Relaxed structures: Pm-3n Nb3Au(100) on Fm-3m Cu(100)

1 cell of Nb3Au(100) on 4 of Cu(100), with [001] along [011]; the film is strained by −3.0% and −3.0% in the plane and +2.2% along its normal. The learned potential PET-MAD placed the film on the substrate, for up to three pairs of terminations. DFT then relaxed up to 6 Å on each side of the interface, with the rest of the substrate held and the rest of the film rigid, and the same atoms of each slab alone.

The interface (5 Au, 28 Cu and 15 Nb atoms), relaxed in r2SCAN+rVV10:
48
Lattice="5.0479 0 0 0 5.0479 0 0 0 38.4" pbc="T T F"
Cu 0 2.523 7.046
Cu 2.524 2.523 7.046
Cu 0 5.047 7.046
Cu 2.524 5.047 7.046
Cu 1.261 1.261 8.764
Cu 3.785 1.261 8.764
Cu 1.261 3.784 8.764
Cu 3.785 3.784 8.764
Cu 0.001 0.001 10.542
Cu 2.525 0.001 10.542
Cu 0.001 2.525 10.542
Cu 2.525 2.525 10.542
Cu 1.262 1.262 12.296
Cu 3.786 1.262 12.296
Cu 1.262 3.786 12.296
Cu 3.786 3.786 12.296
Cu 2.525 0.006 14.048
Cu 2.525 2.518 14.048
Cu 0.001 0.004 14.071
Cu 0.001 2.52 14.071
Cu 1.294 1.262 15.847
Cu 3.756 1.262 15.847
Cu 1.285 3.786 15.819
Cu 3.765 3.786 15.82
Cu 0.002 0.028 17.531
Cu 0.002 2.495 17.53
Cu 2.525 2.562 17.705
Cu 2.526 5.011 17.705
Au 0.008 3.785 19.691
Nb 1.278 1.262 19.757
Nb 3.781 1.262 19.755
Nb 2.531 3.787 20.781
Au 2.532 1.262 22.304
Nb 0.007 2.528 22.306
Nb 0.008 5.045 22.303
Nb 2.531 3.787 23.583
Nb 1.282 1.263 24.934
Nb 3.784 1.262 24.932
Au 0.008 3.788 24.93
Nb 2.53 3.788 26.264
Au 2.531 1.263 27.544
Nb 0.006 2.546 27.605
Nb 0.006 5.035 27.608
Nb 2.529 3.787 28.945
Nb 1.308 1.26 30.154
Nb 3.751 1.262 30.15
Au 0.004 3.785 30.36
Nb 2.527 3.781 31.42

The strained slab of Pm-3n Nb3Au(100) alone (5 Au and 15 Nb atoms), relaxed in r2SCAN+rVV10:
20
Lattice="5.0479 0 0 0 5.0479 0 0 0 25.6" pbc="T T F"
Au 0.013 3.779 6.887
Nb 1.283 1.255 7.084
Nb 3.792 1.255 7.083
Nb 2.538 3.781 8.11
Nb 0.014 0.007 9.549
Au 2.538 1.258 9.62
Nb 0.014 2.507 9.551
Nb 2.538 3.782 10.889
Nb 1.288 1.258 12.202
Nb 3.79 1.257 12.2
Au 0.014 3.783 12.198
Nb 2.536 3.783 13.533
Au 2.537 1.258 14.812
Nb 0.012 2.541 14.874
Nb 0.012 5.029 14.876
Nb 2.535 3.781 16.213
Nb 1.315 1.255 17.422
Nb 3.757 1.257 17.418
Au 0.01 3.78 17.628
Nb 2.533 3.776 18.689

The interface (5 Au, 28 Cu and 15 Nb atoms), relaxed in r2SCAN+rVV10:
48
Lattice="5.0479 0 0 0 5.0479 0 0 0 38.4" pbc="T T F"
Cu 0 2.523 7.29
Cu 2.524 2.523 7.29
Cu 0 5.047 7.29
Cu 2.524 5.047 7.29
Cu 1.261 1.261 9.008
Cu 3.785 1.261 9.008
Cu 1.261 3.784 9.008
Cu 3.785 3.784 9.008
Cu 0.001 0.001 10.785
Cu 2.525 0.001 10.785
Cu 0.001 2.525 10.785
Cu 2.525 2.525 10.785
Cu 1.262 1.262 12.539
Cu 3.786 1.262 12.539
Cu 1.262 3.786 12.539
Cu 3.786 3.786 12.539
Cu 2.542 2.528 14.285
Cu 5.031 2.527 14.286
Cu 2.532 5.042 14.333
Cu 5.041 5.043 14.334
Cu 1.266 1.334 16.025
Cu 3.784 1.31 16.111
Cu 1.264 3.71 16.053
Cu 3.785 3.729 16.155
Cu 0.101 0.026 17.653
Cu 2.417 0.018 17.67
Cu 0.024 2.47 18.162
Cu 2.529 2.465 18.165
Nb 3.802 4.598 19.591
Nb 1.278 0.921 20.267
Nb 1.279 3.516 20.63
Au 3.805 2.117 20.732
Nb 3.799 4.692 22.114
Nb 0.001 2.195 23.325
Nb 2.546 2.195 23.304
Au 1.273 4.745 23.308
Nb 3.793 4.716 24.693
Nb 1.269 0.932 25.971
Au 3.792 2.203 25.975
Nb 1.267 3.478 25.972
Nb 3.797 4.726 27.327
Au 1.275 4.722 28.544
Nb 0 2.199 28.634
Nb 2.545 2.2 28.634
Nb 3.8 4.728 30.039
Nb 1.276 0.881 31.107
Nb 1.273 3.527 31.108
Au 3.801 2.202 31.265

The strained slab of Pm-3n Nb3Au(100) alone (5 Au and 15 Nb atoms), relaxed in r2SCAN+rVV10:
20
Lattice="5.0479 0 0 0 5.0479 0 0 0 25.6" pbc="T T F"
Nb 3.784 4.758 6.886
Au 3.785 2.235 7.881
Nb 1.26 0.919 8.176
Nb 1.26 3.551 8.177
Nb 3.784 4.759 9.392
Nb 2.537 2.235 10.677
Nb 5.031 2.235 10.68
Au 1.26 4.759 10.805
Nb 3.783 4.757 12.094
Nb 1.26 0.963 13.39
Au 3.783 2.233 13.393
Nb 1.258 3.509 13.391
Nb 3.788 4.757 14.745
Au 1.266 4.753 15.962
Nb 2.536 2.23 16.052
Nb 5.039 2.229 16.052
Nb 3.791 4.759 17.457
Nb 1.267 0.912 18.525
Nb 1.264 3.558 18.527
Au 3.792 2.233 18.684
